Relaxed point defects in Cu2CdSnTeSe3 (Cm)

Each is one defect in a periodic cell, named by the atoms that it adds and removes. Nearby atoms may have rearranged, and its site needn't be the most stable one. Unless it was free, the lattice is the bulk crystal's, which may come from another functional.

Cu in place of one Te atom (Cd6Cu13Se18Sn6Te5, charge -4, atomic moments summing to 0.7 μB), loosely relaxed in r2SCAN+rVV10:
48
Lattice="-4.1415 -8.3652 5.8175 4.1415 -8.3652 -5.8175 8.4361 -4.1826 5.8178" pbc="T T T"
Sn 2.167 -8.419 -2.792
Cd 5.584 -8.271 -2.031
Se 4.212 -12.561 -1.273
Cu 3.463 -8.369 -0.568
Cu 4.567 -10.496 -0.196
Cu 4.6 -6.264 -0.199
Cu 8.487 -10.331 -0.07
Cu 0.048 -14.79 0.134
Cu 3.998 -14.572 0.112
Cu 0.029 -1.939 0.13
Se 2.338 -6.615 0.746
Se 2.348 -10.158 0.758
Se 6.22 -14.761 1.181
Se 10.411 -14.59 1.21
Se 6.44 -10.372 1.229
Se 10.477 -10.547 1.268
Se 6.462 -6.299 1.29
Se 2.028 -14.929 1.495
Se 1.98 -1.723 1.537
Sn 1.872 -4.233 2.442
Sn 1.803 -12.459 2.503
Cd 6.16 -12.58 2.708
Cd 2.22 -8.375 2.699
Cd -1.932 -4.134 2.808
Sn 6.217 -16.731 2.881
Cd -1.933 -12.624 2.864
Sn 6.284 -8.355 2.884
Se 8.221 -12.575 4.267
Te 4.005 -12.551 4.416
Te 4.029 -4.153 4.413
Se 4.21 -16.691 4.461
Te 0.034 -8.369 4.477
Se 4.228 -8.36 4.492
Te 8.44 -16.788 4.565
Se 0.033 -12.513 4.638
Te 8.445 -8.352 4.636
Cu 8.492 -14.479 5.702
Cu 8.451 -10.681 5.72
Cu 4.378 -14.709 5.79
Cu 4.223 -10.403 5.805
Cu 4.189 -6.307 5.788
Cu -0.164 -10.492 6.024
Se 6.364 -10.518 7.03
Se 6.448 -14.624 7.056
Se 2.11 -10.386 7.056
Sn 6.264 -12.566 8.627
Cd 2.167 -12.51 8.683
Se 4.276 -12.546 10.29

Cu in place of one Sn atom (Cd6Cu13Se18Sn5Te6, charge -3), relaxed in r2SCAN+rVV10:
48
Lattice="-4.1415 -8.3652 5.8175 4.1415 -8.3652 -5.8175 8.4361 -4.1826 5.8178" pbc="T T T"
Se 4.169 -12.549 -1.352
Te 4.192 -8.375 -1.313
Cu 4.216 -10.574 0.032
Cu 8.434 -10.299 -0.046
Cu 4.21 -6.16 0.002
Cu 0.009 -1.973 0.004
Cu 4.277 -14.489 0.083
Se 2.107 -14.608 1.217
Se 10.481 -14.593 1.218
Se 2.098 -10.515 1.237
Se 10.516 -10.54 1.193
Se 6.341 -10.434 1.219
Se 6.314 -6.315 1.22
Se 2.102 -6.228 1.233
Se 2.099 -2.142 1.231
Se 6.28 -14.863 1.32
Cd 6.362 -12.697 2.688
Cu 6.202 -16.757 2.814
Sn 2.056 -12.579 2.822
Sn 10.418 -12.557 2.832
Cd 2.187 -8.381 2.838
Sn 6.172 -8.377 2.796
Sn 2.043 -4.171 2.846
Cd 2.381 -16.722 2.869
Se 4.423 -16.741 4.408
Te 8.207 -16.731 4.415
Se 0.034 -12.529 4.456
Te 4.214 -12.531 4.534
Se 8.408 -12.546 4.471
Se 4.232 -8.36 4.531
Te 8.383 -8.359 4.486
Te 4.224 -4.191 4.53
Te -0.011 -8.351 4.574
Cu 4.242 -14.805 5.748
Cu 8.468 -18.862 5.757
Cu 8.46 -14.595 5.753
Cu 8.428 -10.562 5.825
Cu 0.111 -10.574 5.901
Cu 4.171 -10.344 5.896
Cu 4.164 -6.378 5.894
Se 6.352 -14.575 6.989
Se 6.331 -10.501 7.046
Se 2.132 -10.268 7.126
Cd 6.433 -16.731 8.548
Cd 2.234 -12.416 8.515
Sn 6.285 -12.56 8.635
Cd 6.301 -8.358 8.698
Se 4.278 -12.543 10.277

Cu in place of one Sn atom (Cd6Cu13Se18Sn5Te6, charge -2, atomic moments summing to 0.8 μB), loosely relaxed in r2SCAN+rVV10:
48
Lattice="-4.1415 -8.3652 5.8175 4.1415 -8.3652 -5.8175 8.4361 -4.1826 5.8178" pbc="T T T"
Se 4.17 -12.553 -1.346
Te 4.182 -8.377 -1.308
Cu 0.038 -14.68 -0.047
Cu 4.217 -10.577 0.031
Cu 8.418 -10.287 -0.034
Cu 4.214 -6.165 0.003
Cu 0.011 -1.967 0.006
Cu 4.277 -14.502 0.066
Se 2.111 -14.602 1.222
Se 10.485 -14.594 1.225
Se 2.102 -10.513 1.237
Se 10.512 -10.534 1.196
Se 6.33 -10.438 1.23
Se 6.313 -6.31 1.229
Se 2.103 -6.23 1.228
Se 2.106 -2.144 1.229
Se 6.279 -14.867 1.297
Cd 6.36 -12.7 2.707
Cu 6.21 -16.742 2.805
Sn 2.043 -12.571 2.823
Sn 10.424 -12.556 2.831
Cd 2.176 -8.376 2.832
Sn 6.2 -8.375 2.807
Sn 2.033 -4.176 2.838
Cd 2.356 -16.724 2.86
Se 4.414 -16.739 4.393
Te 8.212 -16.732 4.412
Se 8.411 -12.564 4.466
Se 0.036 -12.53 4.47
Te 4.21 -12.54 4.541
Se 4.239 -8.358 4.509
Te 8.391 -8.359 4.499
Te 4.215 -4.182 4.543
Te -0.027 -8.354 4.556
Cu 4.24 -14.811 5.757
Cu 8.465 -14.598 5.771
Cu 8.43 -10.574 5.816
Cu 0.124 -10.569 5.885
Cu 4.172 -10.343 5.88
Cu 4.173 -6.383 5.892
Se 6.351 -14.58 6.994
Se 6.332 -10.503 7.037
Se 2.141 -10.251 7.117
Cd 2.229 -12.412 8.53
Cd 6.435 -16.73 8.56
Sn 6.278 -12.556 8.628
Cd 6.311 -8.366 8.696
Se 4.277 -12.532 10.281

Cd in place of one Se atom (Cd7Cu12Se17Sn6Te6, charge +2), relaxed in r2SCAN+rVV10:
48
Lattice="-4.1415 -8.3652 5.8175 4.1415 -8.3652 -5.8175 8.4361 -4.1826 5.8178" pbc="T T T"
Cd 6.321 -8.461 -2.954
Se 4.168 -12.445 -1.329
Te 4.138 -8.313 -1.27
Cu 4.628 -14.496 -0.272
Cu 8.363 -10.284 0.018
Cu 0.029 -6.425 0.012
Cu 4.217 -6.086 -0.024
Cu 4.168 -10.491 0.106
Cu 0.038 -10.328 0.06
Cu 0.025 -2.081 0.073
Cd 2.078 -14.891 0.699
Se 10.5 -14.579 1.231
Se 6.287 -10.376 1.238
Se 6.302 -6.321 1.204
Se 2.117 -6.221 1.208
Se 2.107 -2.179 1.249
Se 6.391 -14.676 1.28
Se 2.084 -10.5 1.268
Se 10.413 -10.466 1.302
Sn 2.053 -12.692 2.718
Sn 6.217 -16.752 2.846
Sn 10.403 -12.564 2.842
Cd 6.351 -12.491 2.842
Cd 2.192 -8.339 2.811
Sn 6.235 -8.334 2.824
Cd -1.966 -12.485 2.874
Sn 2.06 -4.229 2.858
Se 4.231 -16.661 4.508
Se 8.422 -12.575 4.488
Se 0.126 -12.48 4.462
Te 4.148 -12.496 4.52
Te 8.386 -8.406 4.545
Se 4.239 -8.335 4.472
Te 8.423 -16.719 4.567
Te -0.054 -8.392 4.587
Te 4.208 -4.135 4.556
Cu 7.991 -19.001 5.526
Cu 4.276 -14.669 5.826
Cu 4.258 -10.294 5.83
Cu 4.295 -6.357 5.808
Cu 0.076 -10.59 5.936
Se 6.359 -14.584 7.049
Se 6.351 -10.513 7.001
Se 2.19 -10.407 7.047
Cd 2.215 -12.571 8.6
Sn 6.254 -12.536 8.599
Cd 6.426 -8.379 8.571
Se 4.293 -12.667 10.322

Cd in place of one Se atom (Cd7Cu12Se17Sn6Te6, charge -2), loosely relaxed in r2SCAN+rVV10:
48
Lattice="-4.1415 -8.3652 5.8175 4.1415 -8.3652 -5.8175 8.4361 -4.1826 5.8178" pbc="T T T"
Te 4.224 -8.432 -1.362
Se 3.618 -12.708 -0.581
Cu 4.754 -14.675 -0.177
Cu 8.278 -10.311 -0.131
Cu 4.304 -6.194 -0.113
Cu 0.132 -6.412 -0.005
Cu 0.149 -1.976 0.021
Cu 0.024 -10.314 0.083
Cu 4.043 -10.481 0.22
Cd 2.057 -14.592 0.646
Se 2.236 -6.094 1.116
Se 2.272 -2.144 1.097
Se 10.608 -14.584 1.248
Se 10.337 -10.466 1.223
Se 6.239 -10.379 1.204
Se 6.334 -6.345 1.178
Se 6.513 -14.712 1.354
Se 1.999 -10.153 1.422
Cd 2.043 -16.614 2.408
Sn 2.053 -12.514 2.632
Cd 6.115 -4.19 2.719
Sn 1.536 -4.07 2.749
Cd 6.327 -12.484 2.828
Sn 10.451 -12.53 2.825
Sn 6.265 -8.348 2.812
Cd 2.254 -7.998 2.844
Sn 6.217 -16.757 2.939
Cd -1.881 -12.516 2.852
Cd -1.748 -4.173 2.883
Se 4.081 -16.667 4.372
Se 8.438 -12.569 4.445
Te 3.949 -4.167 4.429
Se 0.158 -12.514 4.477
Te 4.174 -12.469 4.542
Te 0.052 -8.43 4.505
Te 8.427 -8.374 4.513
Se 4.312 -8.286 4.511
Te 8.457 -16.739 4.599
Cu 8.015 -19.067 5.539
Cu 4.29 -14.727 5.764
Cu 4.37 -10.286 5.824
Cu 4.399 -6.279 5.819
Cu 0.257 -10.603 5.87
Se 6.341 -14.574 7.047
Se 6.459 -10.451 7.049
Se 2.292 -10.353 7.061
Sn 6.286 -12.505 8.625
Se 4.16 -12.669 10.134

Cd in place of one Se atom (Cd7Cu12Se17Sn6Te6, charge -4), loosely relaxed in r2SCAN+rVV10:
48
Lattice="-4.1415 -8.3652 5.8175 4.1415 -8.3652 -5.8175 8.4361 -4.1826 5.8178" pbc="T T T"
Cd 2.307 -12.552 -2.796
Te 4.328 -8.467 -1.428
Se 3.834 -12.691 -0.607
Cu 4.689 -14.766 -0.112
Cu 8.27 -10.324 -0.131
Cu 4.292 -6.266 -0.138
Cu 0.084 -2.07 0.014
Cu 0.058 -6.472 0.063
Cu 4.096 -10.453 0.218
Cu 0.042 -10.386 0.203
Cd 2.092 -14.454 0.655
Se 2.221 -6.12 1.09
Se 2.242 -2.132 1.053
Se 10.303 -10.519 1.22
Se 6.305 -6.322 1.193
Se 6.502 -14.651 1.316
Se 10.587 -14.667 1.307
Se 6.267 -10.407 1.254
Se 2.069 -10.11 1.445
Cd 2.132 -16.543 2.294
Sn 2.102 -12.472 2.647
Sn 1.512 -4.068 2.723
Cd -1.903 -12.589 2.815
Sn 6.272 -8.343 2.811
Sn 10.425 -12.571 2.886
Cd 6.359 -12.519 2.85
Cd 2.282 -7.959 2.895
Sn 6.29 -16.737 3.015
Se 3.98 -16.709 4.343
Se 0.148 -12.579 4.433
Te 3.961 -4.161 4.379
Te 0.056 -8.461 4.476
Te 8.428 -8.462 4.512
Se 4.337 -8.271 4.535
Se 8.392 -12.657 4.551
Te 4.207 -12.481 4.567
Te 8.588 -16.907 4.91
Cu 8.077 -19.259 5.685
Cu 4.217 -14.786 5.729
Cu 0.209 -10.649 5.794
Cu 4.339 -10.279 5.844
Cu 4.406 -6.243 5.836
Se 6.275 -14.682 7.013
Se 2.228 -10.362 7.01
Se 6.401 -10.409 7.111
Cd 1.968 -12.501 8.496
Sn 6.234 -12.569 8.602
Se 4.093 -12.758 10.137

Cd in place of one Se atom (Cd7Cu12Se17Sn6Te6, charge +1, atomic moments summing to 0.7 μB), loosely relaxed in r2SCAN+rVV10:
48
Lattice="-4.1415 -8.3652 5.8175 4.1415 -8.3652 -5.8175 8.4361 -4.1826 5.8178" pbc="T T T"
Se 4.177 -12.458 -1.295
Te 4.161 -8.297 -1.279
Cu 4.61 -14.535 -0.267
Cu 8.359 -10.276 0.014
Cu 0.022 -6.426 0.009
Cu 4.206 -6.081 0.003
Cu 4.171 -10.475 0.105
Cu 0.033 -10.318 0.067
Cu 0.033 -2.076 0.08
Cd 2.059 -14.931 0.689
Se 10.507 -14.577 1.244
Se 6.287 -10.379 1.241
Se 6.299 -6.338 1.196
Se 2.109 -6.232 1.217
Se 6.386 -14.674 1.288
Se 2.092 -10.471 1.261
Se 10.42 -10.463 1.289
Se 2.102 -2.206 1.277
Sn 2.017 -12.699 2.694
Cd 2.187 -16.782 2.805
Sn 10.408 -12.551 2.846
Cd 2.22 -8.356 2.798
Sn 6.235 -8.34 2.831
Sn 6.223 -16.748 2.86
Cd -1.942 -12.486 2.886
Cd 6.327 -12.491 2.851
Sn 2.045 -4.243 2.861
Se 4.225 -16.657 4.5
Se 8.418 -12.575 4.477
Se 0.118 -12.46 4.505
Te 4.13 -12.498 4.511
Te -0.012 -8.413 4.545
Te 8.389 -8.406 4.541
Se 4.25 -8.311 4.488
Te 8.429 -16.73 4.597
Te 4.208 -4.129 4.551
Cu 7.994 -19.039 5.504
Cu 4.276 -14.666 5.828
Cu 4.265 -10.301 5.803
Cu 4.298 -6.331 5.828
Cu 0.076 -10.563 5.961
Se 6.352 -10.497 7.015
Se 2.204 -10.388 7.046
Se 6.357 -14.586 7.051
Cd 2.195 -12.57 8.564
Sn 6.265 -12.533 8.598
Cd 6.437 -8.373 8.599
Se 4.268 -12.699 10.269

Cd in place of one Se atom (Cd7Cu12Se17Sn6Te6, charge -1, atomic moments summing to 0.7 μB), loosely relaxed in r2SCAN+rVV10:
48
Lattice="-4.1415 -8.3652 5.8175 4.1415 -8.3652 -5.8175 8.4361 -4.1826 5.8178" pbc="T T T"
Te 4.212 -8.426 -1.344
Se 3.623 -12.692 -0.615
Cu 4.774 -14.641 -0.186
Cu 8.285 -10.318 -0.125
Cu 4.302 -6.189 -0.104
Cu 0.136 -6.425 -0.012
Cu 0.152 -1.99 0.006
Cu 0.031 -10.332 0.065
Cu 4.035 -10.485 0.24
Cd 2.1 -14.574 0.652
Se 2.231 -6.134 1.12
Se 2.272 -2.106 1.09
Se 10.614 -14.582 1.23
Se 10.348 -10.469 1.221
Se 6.242 -10.368 1.201
Se 6.337 -6.321 1.188
Se 6.53 -14.706 1.337
Se 1.98 -10.239 1.442
Cd 2.074 -16.621 2.49
Sn 2.037 -12.547 2.716
Sn 1.544 -4.076 2.74
Cd -1.925 -12.511 2.834
Cd 6.345 -12.479 2.813
Sn 10.447 -12.541 2.818
Sn 6.263 -8.335 2.806
Cd 6.147 -4.182 2.756
Sn 6.207 -16.75 2.911
Cd 2.231 -8.036 2.862
Cd -1.756 -4.171 2.851
Se 4.101 -16.666 4.389
Se 8.441 -12.578 4.443
Te 3.954 -4.166 4.426
Se 0.12 -12.513 4.487
Te 4.175 -12.473 4.529
Te 0.003 -8.4 4.532
Te 8.416 -8.382 4.525
Se 4.305 -8.298 4.495
Te 8.458 -16.733 4.561
Cu 8.023 -19.034 5.533
Cu 4.284 -14.716 5.766
Cu 4.361 -10.279 5.829
Cu 4.41 -6.29 5.794
Cu 0.243 -10.585 5.858
Se 6.346 -14.571 7.035
Se 6.455 -10.457 7.021
Se 2.285 -10.363 7.057
Sn 6.271 -12.5 8.6
Se 4.198 -12.646 10.173

Cd in place of one Te atom (Cd7Cu12Se18Sn6Te5, charge -2), loosely relaxed in r2SCAN+rVV10:
48
Lattice="-4.1415 -8.3652 5.8175 4.1415 -8.3652 -5.8175 8.4361 -4.1826 5.8178" pbc="T T T"
Sn 2.124 -8.447 -2.879
Cd 6.071 -8.319 -2.598
Se 4.14 -12.45 -1.324
Cd 4.123 -8.34 -0.752
Cu 8.356 -10.393 -0.125
Cu 0.071 -6.537 -0.094
Cu 4.016 -14.441 0.018
Cu -0.033 -1.922 0.071
Cu 4.502 -5.844 0.181
Cu 4.235 -10.817 0.34
Se 2.387 -6.797 0.768
Se 10.365 -14.572 1.147
Se 6.183 -14.718 1.154
Se 10.374 -10.589 1.201
Se 2.056 -10.512 1.208
Se 6.34 -10.362 1.219
Se 1.999 -14.688 1.336
Se 2.042 -1.814 1.314
Se 6.472 -6.274 1.357
Sn 1.74 -4.276 2.368
Cd 6.278 -12.579 2.697
Sn 6.214 -16.708 2.819
Sn 1.992 -12.576 2.809
Cd 10.509 -8.485 2.764
Cd 2.25 -8.399 2.816
Sn 6.288 -8.367 2.931
Se 8.28 -12.635 4.327
Te 3.91 -4.169 4.328
Te 8.404 -16.776 4.506
Se 4.28 -16.684 4.499
Te 4.165 -12.527 4.524
Se 0.006 -12.448 4.487
Se 4.253 -8.354 4.54
Te 0.018 -8.261 4.478
Te 8.456 -8.38 4.674
Cu 8.418 -14.544 5.747
Cu 4.133 -6.273 5.748
Cu 4.35 -14.716 5.839
Cu 8.369 -18.931 5.892
Cu -0.046 -10.434 5.876
Cu 4.287 -10.347 5.887
Se 6.425 -10.535 7.033
Se 2.133 -10.385 7.036
Se 6.406 -14.623 7.092
Cd 6.441 -8.299 8.565
Sn 6.256 -12.552 8.651
Cd 2.117 -12.454 8.735
Se 4.254 -12.517 10.294

Cd in place of one Te atom (Cd7Cu12Se18Sn6Te5, charge -4), loosely relaxed in r2SCAN+rVV10:
48
Lattice="-4.1415 -8.3652 5.8175 4.1415 -8.3652 -5.8175 8.4361 -4.1826 5.8178" pbc="T T T"
Sn 2.126 -8.505 -2.899
Cd 6.058 -7.994 -2.577
Se 4.317 -12.396 -1.544
Cd 4.119 -8.338 -0.754
Cu 4.209 -14.335 -0.156
Cu 8.505 -10.407 -0.145
Cu 0.063 -14.774 0.054
Cu -0.002 -1.923 0.065
Cu 4.433 -10.83 0.19
Cu 4.42 -5.956 0.471
Se 2.304 -7.043 0.806
Se 2.229 -10.678 0.995
Se 6.276 -14.683 1.101
Se 2.2 -14.65 1.173
Se 10.513 -10.567 1.241
Se 6.472 -10.376 1.216
Se 6.53 -6.315 1.382
Se 1.931 -1.59 1.469
Sn 1.943 -4.233 2.026
Sn 1.472 -12.618 2.723
Cd 6.103 -12.574 2.722
Cd 2.252 -8.749 2.749
Cd -1.927 -4.129 2.72
Sn 6.256 -16.661 2.793
Cd -1.722 -12.658 2.903
Sn 6.37 -8.395 2.957
Se 8.233 -12.647 4.234
Te 3.964 -4.147 4.239
Te 3.9 -12.558 4.397
Te 0.084 -8.256 4.427
Te 8.443 -16.778 4.47
Se 4.322 -16.681 4.484
Se 4.261 -8.407 4.465
Te 8.553 -8.399 4.649
Se -0.356 -12.365 5.226
Cu 4.18 -6.283 5.602
Cu 8.499 -14.522 5.711
Cu 8.507 -10.752 5.683
Cu 4.398 -14.667 5.783
Cu 4.269 -10.424 5.782
Cu -0.113 -10.154 6.115
Se 6.232 -6.234 6.893
Se 6.402 -10.545 6.978
Se 2.147 -10.33 7.026
Se 6.46 -14.656 7.071
Sn 6.313 -12.567 8.6
Cd 2.18 -12.44 8.681
Se 4.309 -12.533 10.235

Cd in place of one Te atom (Cd7Cu12Se18Sn6Te5, charge -1, atomic moments summing to 0.7 μB), loosely relaxed in r2SCAN+rVV10:
48
Lattice="-4.1415 -8.3652 5.8175 4.1415 -8.3652 -5.8175 8.4361 -4.1826 5.8178" pbc="T T T"
Sn 2.069 -8.408 -2.83
Cd 6.057 -8.394 -2.683
Se 4.13 -12.483 -1.314
Cd 4.145 -8.267 -0.781
Cu 8.37 -10.33 -0.097
Cu 4.032 -14.47 0.024
Cu -0.014 -1.949 0.047
Cu 4.443 -5.806 0.205
Cu 4.216 -10.767 0.283
Se 2.303 -6.636 0.85
Se 6.194 -14.73 1.166
Se 10.425 -14.554 1.203
Se 10.385 -10.597 1.202
Se 2.048 -10.508 1.187
Se 6.316 -10.34 1.213
Se 1.998 -14.693 1.315
Se 6.446 -6.287 1.308
Se 2.054 -1.996 1.293
Sn 1.906 -4.315 2.601
Cd 6.265 -12.574 2.685
Sn 6.222 -16.722 2.821
Sn 2.005 -12.583 2.799
Cd 2.22 -8.392 2.81
Sn 6.247 -8.349 2.908
Se 8.244 -12.612 4.351
Se -0.004 -12.461 4.447
Te 8.402 -16.767 4.506
Se 4.251 -16.687 4.452
Te 4.156 -12.515 4.513
Te 0.001 -8.297 4.497
Se 4.236 -8.345 4.532
Te 4.046 -4.175 4.455
Te 8.42 -8.373 4.602
Cu 8.413 -14.537 5.745
Cu 8.469 -10.675 5.722
Cu 4.337 -14.721 5.786
Cu 4.189 -6.317 5.82
Cu 8.366 -18.925 5.877
Cu -0.02 -10.477 5.873
Cu 4.29 -10.339 5.874
Se 6.403 -10.53 7.042
Se 2.145 -10.393 7.031
Se 6.379 -14.615 7.056
Cd 6.36 -16.828 8.542
Sn 6.257 -12.564 8.639
Cd 6.428 -8.319 8.562
Cd 2.176 -12.472 8.699
Se 4.276 -12.528 10.302

Cd in place of one Sn atom (Cd7Cu12Se18Sn5Te6, charge -2), loosely relaxed in r2SCAN+rVV10:
48
Lattice="-4.1415 -8.3652 5.8175 4.1415 -8.3652 -5.8175 8.4361 -4.1826 5.8178" pbc="T T T"
Se 4.177 -12.518 -1.378
Te 4.149 -8.375 -1.296
Cu 0.043 -14.739 0.007
Cu 4.214 -14.489 -0.008
Cu 4.2 -10.57 0.033
Cu 0.029 -10.35 0.008
Cu 8.391 -10.351 0.018
Cu 0 -6.377 0.016
Cu 4.201 -6.164 0.006
Cu 0.014 -1.976 0.005
Se 6.286 -14.681 1.169
Se 2.13 -14.623 1.238
Se 10.49 -14.59 1.209
Se 10.499 -10.556 1.197
Se 6.296 -10.43 1.248
Se 6.281 -6.321 1.243
Se 2.102 -6.222 1.233
Se 2.105 -2.14 1.216
Se 2.112 -10.502 1.265
Cd 6.376 -12.646 2.745
Cd 6.221 -16.748 2.806
Sn 2.052 -12.578 2.823
Sn 10.409 -12.566 2.83
Cd 2.195 -8.363 2.837
Sn 6.2 -8.375 2.808
Sn 2.051 -4.167 2.829
Cd 2.293 -16.742 2.868
Se 0.021 -12.568 4.43
Se 4.248 -16.737 4.54
Te 4.215 -12.553 4.521
Se 8.418 -12.543 4.484
Te -0.012 -8.361 4.544
Se 4.254 -8.35 4.508
Te 8.392 -8.361 4.502
Te 4.228 -4.169 4.508
Te 8.391 -16.728 4.552
Cu 4.229 -14.75 5.828
Cu 0.06 -10.597 5.812
Cu 4.244 -10.349 5.826
Cu 4.233 -6.358 5.837
Se 6.35 -14.57 7.016
Se 6.341 -10.508 7.038
Se 2.146 -10.433 6.974
Cd 6.423 -16.746 8.543
Sn 6.275 -12.552 8.638
Cd 2.249 -12.462 8.552
Cd 6.353 -8.361 8.644
Se 4.284 -12.546 10.288

Cd in place of one Sn atom (Cd7Cu12Se18Sn5Te6, charge -1, atomic moments summing to 0.8 μB), loosely relaxed in r2SCAN+rVV10:
48
Lattice="-4.1415 -8.3652 5.8175 4.1415 -8.3652 -5.8175 8.4361 -4.1826 5.8178" pbc="T T T"
Se 4.171 -12.518 -1.379
Te 4.144 -8.377 -1.293
Cu 0.054 -14.745 0.02
Cu 4.226 -14.482 -0.01
Cu 4.203 -10.575 0.029
Cu 0.039 -10.352 0.016
Cu 8.386 -10.343 0.027
Cu 0.003 -6.386 0.007
Cu 4.202 -6.165 0.005
Cu 0.015 -1.972 0.004
Se 6.288 -14.675 1.166
Se 2.14 -14.617 1.24
Se 10.489 -14.587 1.208
Se 10.501 -10.552 1.198
Se 6.292 -10.427 1.249
Se 6.28 -6.323 1.244
Se 2.102 -6.223 1.229
Se 2.106 -2.139 1.215
Se 2.118 -10.5 1.265
Cd 6.373 -12.64 2.75
Cd 6.23 -16.745 2.803
Sn 2.042 -12.574 2.825
Sn 10.41 -12.567 2.831
Cd 2.186 -8.357 2.834
Sn 6.214 -8.373 2.815
Sn 2.04 -4.169 2.824
Cd 2.277 -16.743 2.858
Se 0.017 -12.567 4.438
Se 4.242 -16.744 4.527
Te 4.213 -12.566 4.531
Se 8.417 -12.554 4.481
Te -0.017 -8.358 4.549
Te 8.397 -8.361 4.506
Se 4.252 -8.348 4.498
Te 4.224 -4.16 4.512
Te 8.392 -16.732 4.557
Cu 4.229 -14.773 5.833
Cu 0.066 -10.598 5.812
Cu 4.244 -10.346 5.822
Cu 4.231 -6.358 5.836
Se 6.352 -14.571 7.015
Se 6.343 -10.51 7.034
Se 2.15 -10.431 6.969
Cd 6.423 -16.743 8.546
Cd 2.248 -12.463 8.551
Sn 6.276 -12.548 8.639
Cd 6.35 -8.362 8.638
Se 4.281 -12.539 10.289

Sn in place of one Se atom (Cd6Cu12Se17Sn7Te6, charge -2), loosely relaxed in r2SCAN+rVV10:
48
Lattice="-4.1415 -8.3652 5.8175 4.1415 -8.3652 -5.8175 8.4361 -4.1826 5.8178" pbc="T T T"
Se 4.261 -12.424 -1.377
Te 4.104 -8.295 -1.266
Cu 4.387 -14.431 -0.199
Cu 8.333 -10.241 -0.105
Cu 4.217 -6.061 -0.009
Cu 4.175 -10.488 0.051
Cu 0.085 -10.519 0.159
Sn 2.16 -14.524 0.883
Se 6.314 -14.578 1.113
Se 2.104 -2.106 1.14
Se 6.294 -10.378 1.201
Se 6.316 -6.319 1.155
Se 2.093 -6.176 1.176
Se 10.478 -14.667 1.305
Se 10.33 -10.601 1.264
Se 2.163 -10.357 1.365
Cd 1.999 -16.632 2.635
Sn 2.047 -4.097 2.742
Cd -1.931 -12.6 2.818
Sn 2.037 -12.55 2.801
Cd 6.312 -12.538 2.762
Sn 6.232 -8.334 2.789
Cd 2.287 -8.219 2.837
Sn 10.363 -12.617 2.901
Cd -2.057 -4.247 2.938
Sn 6.471 -16.518 2.974
Se 4.15 -16.682 4.289
Te 4.219 -4.117 4.449
Se 8.352 -12.761 4.521
Se 0.065 -12.418 4.525
Te 8.388 -8.518 4.509
Te 0.039 -8.32 4.464
Se 4.306 -8.287 4.528
Te 4.193 -12.445 4.559
Te 8.675 -17.129 5.027
Cu 4.246 -14.754 5.689
Cu 8.406 -10.74 5.823
Cu 4.298 -6.28 5.838
Cu 8.224 -19.473 5.945
Cu 0.106 -10.446 5.86
Cu 4.232 -10.262 5.88
Cu 8.402 -6.339 5.852
Se 6.313 -14.68 6.996
Se 6.333 -10.524 7.082
Se 2.155 -10.228 7.08
Cd 2.177 -12.451 8.436
Sn 6.284 -12.631 8.605
Se 4.196 -12.818 10.157

Sn in place of one Se atom (Cd6Cu12Se17Sn7Te6, charge -1, atomic moments summing to 0.7 μB), loosely relaxed in r2SCAN+rVV10:
48
Lattice="-4.1415 -8.3652 5.8175 4.1415 -8.3652 -5.8175 8.4361 -4.1826 5.8178" pbc="T T T"
Se 4.273 -12.44 -1.357
Te 4.109 -8.309 -1.249
Cu 4.422 -14.464 -0.184
Cu 8.318 -10.256 -0.077
Cu 4.22 -6.066 -0.012
Cu -0.011 -2.136 0.033
Cu 0.102 -10.474 0.138
Cu 4.173 -10.502 0.074
Sn 2.107 -14.529 0.82
Se 6.335 -14.643 1.193
Se 6.285 -10.389 1.228
Se 6.312 -6.345 1.163
Se 2.106 -6.172 1.189
Se 2.113 -2.115 1.166
Se 10.494 -14.644 1.283
Se 10.335 -10.564 1.273
Se 2.158 -10.379 1.371
Cd 1.978 -16.616 2.628
Cd -1.93 -12.577 2.841
Sn 2.025 -12.572 2.802
Cd 6.321 -12.536 2.798
Sn 6.236 -8.345 2.81
Cd 2.28 -8.23 2.827
Sn 2.061 -4.112 2.762
Sn 10.375 -12.608 2.889
Cd -1.979 -4.243 2.87
Sn 6.343 -16.63 2.975
Se 4.114 -16.678 4.351
Se 8.376 -12.722 4.514
Se 0.074 -12.419 4.538
Te 8.394 -8.495 4.517
Te 0.038 -8.345 4.471
Se 4.298 -8.295 4.524
Te 4.222 -4.13 4.478
Te 4.172 -12.474 4.553
Te 8.621 -16.997 4.854
Cu 4.271 -14.743 5.743
Cu 8.141 -19.325 5.791
Cu 8.426 -10.712 5.823
Cu 4.253 -10.282 5.845
Cu 4.295 -6.294 5.838
Cu 0.107 -10.455 5.885
Se 6.349 -14.66 7.015
Se 6.346 -10.534 7.063
Se 2.183 -10.273 7.069
Cd 2.168 -12.502 8.449
Sn 6.284 -12.614 8.611
Se 4.204 -12.792 10.165
